Relaxed structures from a DFT study of these cases:
- the reaction [C5H6O2]H* + Hf(NMe2)4 → [C5H6O2]Hf(NMe2)3* + HNMe2 (Hf(NMe2)4 = tetrakis(dimethylamido)hafnium) at a full inhibitor layer of acetylacetone (enol) (bound by Hacac → C5H7O2* + ½ H2; 2.5 per nm²), less one molecule per cell, on bare Ru(0001)
- tetrakis(dimethylamido)hafnium adsorbed on a full inhibitor layer of acetylacetone (enol) (bound by Hacac → C5H7O2* + ½ H2; 2.5 per nm²), less one molecule per cell, on bare Ru(0001)
- the reaction Hf(NMe2)4 → C8H23HfN4* + H* (by C-H scission; Hf(NMe2)4 = tetrakis(dimethylamido)hafnium) at a full inhibitor layer of acetylacetone (enol) (bound by Hacac → C5H7O2* + ½ H2; 2.5 per nm²), less one molecule per cell, on bare Ru(0001)
- the reaction Hf(NMe2)4 → Hf(NMe2)3* + NMe2* (Hf(NMe2)4 = tetrakis(dimethylamido)hafnium) at a full inhibitor layer of acetylacetone (enol) (bound by Hacac → C5H7O2* + ½ H2; 2.5 per nm²), less one molecule per cell, on bare Ru(0001)
- the reaction Hf(NMe2)4 → Hf(NMe2)3* + NMe2* (Hf(NMe2)4 = tetrakis(dimethylamido)hafnium) at a full inhibitor layer of acetylacetone (enol) (bound by Hacac → C5H7O2* + ½ H2; 2.5 per nm²) on bare Ru(0001)
- the reaction [C5H6O2]H* + Hf(NMe2)4 → [C5H6O2]Hf(NMe2)3* + HNMe2 (Hf(NMe2)4 = tetrakis(dimethylamido)hafnium) at a full inhibitor layer of acetylacetone (enol) (bound by Hacac → C5H7O2* + ½ H2; 2.5 per nm²) on bare Ru(0001)
- tetrakis(dimethylamido)hafnium adsorbed on a full inhibitor layer of acetylacetone (enol) (bound by Hacac → C5H7O2* + ½ H2; 2.5 per nm²) on bare Ru(0001)
- the reaction Hf(NMe2)4 → C8H23HfN4* + H* (by C-H scission; Hf(NMe2)4 = tetrakis(dimethylamido)hafnium) at a full inhibitor layer of acetylacetone (enol) (bound by Hacac → C5H7O2* + ½ H2; 2.5 per nm²) on bare Ru(0001)

They can include metastable forms and reference structures, such as a clean host or a free molecule. Learned potentials proposed many of the starting structures, and made any amorphous part.

A slab (C21H38HfN3O6Ru100), relaxed in r2SCAN+rVV10 with the first 50 atoms held:
169
Lattice="13.485 0 0 -6.7425 11.6784 0 0 0 27.5" pbc="T T F"
Ru 0 1.557 6
Ru 2.697 1.557 6
Ru 5.394 1.557 6
Ru 8.091 1.557 6
Ru 10.788 1.557 6
Ru -1.349 3.893 6
Ru 1.348 3.893 6
Ru 4.045 3.893 6
Ru 6.742 3.893 6
Ru 9.439 3.893 6
Ru -2.697 6.229 6
Ru 0 6.229 6
Ru 2.697 6.229 6
Ru 5.394 6.229 6
Ru 8.091 6.229 6
Ru -4.046 8.564 6
Ru -1.349 8.564 6
Ru 1.348 8.564 6
Ru 4.045 8.564 6
Ru 6.742 8.564 6
Ru -5.394 10.9 6
Ru -2.697 10.9 6
Ru 0 10.9 6
Ru 2.697 10.9 6
Ru 5.394 10.9 6
Ru 1.348 0.779 8.126
Ru 4.045 0.779 8.126
Ru 6.742 0.779 8.126
Ru 9.439 0.779 8.126
Ru 12.136 0.779 8.126
Ru 0 3.114 8.126
Ru 2.697 3.114 8.126
Ru 5.394 3.114 8.126
Ru 8.091 3.114 8.126
Ru 10.788 3.114 8.126
Ru -1.349 5.45 8.126
Ru 1.348 5.45 8.126
Ru 4.045 5.45 8.126
Ru 6.742 5.45 8.126
Ru 9.439 5.45 8.126
Ru -2.697 7.786 8.126
Ru 0 7.786 8.126
Ru 2.697 7.786 8.126
Ru 5.394 7.786 8.126
Ru 8.091 7.786 8.126
Ru -4.046 10.121 8.126
Ru -1.349 10.121 8.126
Ru 1.348 10.121 8.126
Ru 4.045 10.121 8.126
Ru 6.742 10.121 8.126
Ru 0.004 1.551 10.248
Ru -1.347 3.9 10.246
Ru 1.355 3.891 10.236
Ru 4.045 3.887 10.243
Ru 6.741 3.886 10.247
Ru 2.709 6.216 10.243
Ru 5.392 6.223 10.235
Ru 1.346 8.566 10.247
Ru -5.402 10.898 10.248
Ru -2.688 10.897 10.24
Ru 0.002 10.907 10.241
Ru 2.704 10.911 10.237
Ru 5.384 10.903 10.245
Ru 2.698 1.544 10.254
Ru 5.394 1.554 10.259
Ru 8.093 1.554 10.255
Ru 10.794 1.562 10.258
Ru 9.443 3.903 10.262
Ru -2.706 6.236 10.268
Ru 0.005 6.22 10.258
Ru 8.097 6.233 10.262
Ru -4.049 8.559 10.251
Ru -1.352 8.571 10.257
Ru 4.036 8.556 10.262
Ru 6.733 8.566 10.274
Ru 1.329 0.813 12.283
Ru 4.05 0.775 12.3
Ru 6.715 0.758 12.321
Ru 12.178 0.779 12.278
Ru 0.018 3.08 12.279
Ru 2.711 3.054 12.279
Ru 5.375 3.072 12.273
Ru 8.079 3.121 12.31
Ru 10.844 3.124 12.306
Ru 1.309 5.421 12.342
Ru 6.743 5.414 12.273
Ru -1.332 5.459 12.281
Ru -0.025 7.798 12.267
Ru 2.654 7.776 12.309
Ru 5.349 7.757 12.313
Ru 8.051 7.779 12.344
Ru -1.36 10.124 12.283
Ru 1.344 10.095 12.309
Ru 4.046 10.118 12.271
Ru -4.049 10.159 12.293
Ru 9.512 0.798 12.403
Ru 4.087 5.359 12.425
Ru 9.465 5.461 12.361
Ru -2.66 7.826 12.353
Ru 6.684 10.14 12.364
H 6.109 10.555 14.158
O -4.523 10.067 14.335
O 7.004 0.622 14.419
C 9.487 1.961 14.407
H 11.082 3.504 14.357
H 6.96 5.179 14.432
C 4.857 5.819 14.411
C 2.349 6.063 14.438
O 2.497 7.395 14.408
C 7.915 9.208 14.356
C 1.37 11.556 14.434
C 9.382 0.55 14.549
O 8.307 2.722 14.488
C 3.553 5.26 14.523
C 1.082 5.428 14.534
C 9.649 5.771 14.52
C -4.032 7.2 14.47
O 4.994 7.228 14.51
C 8.143 7.802 14.506
O -2.941 7.963 14.499
C 1.293 10.136 14.469
H 7.574 1.996 14.569
H 4.021 7.538 14.579
H 2.174 9.626 14.848
H 0.346 9.758 14.835
H 2.686 2.024 14.925
H 3.458 4.254 14.921
H 1.088 4.408 14.907
H -2.849 5.524 14.907
H 0.248 6.027 14.866
H 7.334 7.225 14.927
C 6.665 9.838 14.867
C 10.671 2.674 14.978
C 6.021 5.094 15.011
H 8.86 5.188 14.989
H 3.477 11.677 14.962
H 5.804 4.029 15.09
H 1.746 0.558 15.18
H 11.488 1.977 15.158
H 5.938 9.102 15.197
H -0.849 7.457 15.256
H 4.978 2.114 15.497
C 2.545 1.166 15.61
Hf -2.828 10.027 15.559
H 6.934 10.523 15.675
N 3.773 0.416 15.765
H 10.37 3.163 15.912
H 6.239 5.496 16.009
H 0.633 8.028 16.047
C 4.798 1.321 16.244
C -0.457 7.941 16.151
N -1.103 9.214 16.304
H 5.748 0.816 16.399
H 2.196 1.576 16.573
H -0.65 7.28 17.014
N -3.968 9.423 17.144
H 4.493 1.81 17.183
H -3.033 7.54 17.212
H 0.413 10.311 17.311
H -5.107 11.168 17.407
C -0.612 9.935 17.461
H 8.761 7.542 17.737
C -3.786 8.12 17.748
H -1.249 10.796 17.693
H 7.542 9.667 17.861
C -4.969 10.183 17.854
H -0.608 9.293 18.355
H -3.469 8.2 18.8
H -4.686 10.335 18.907
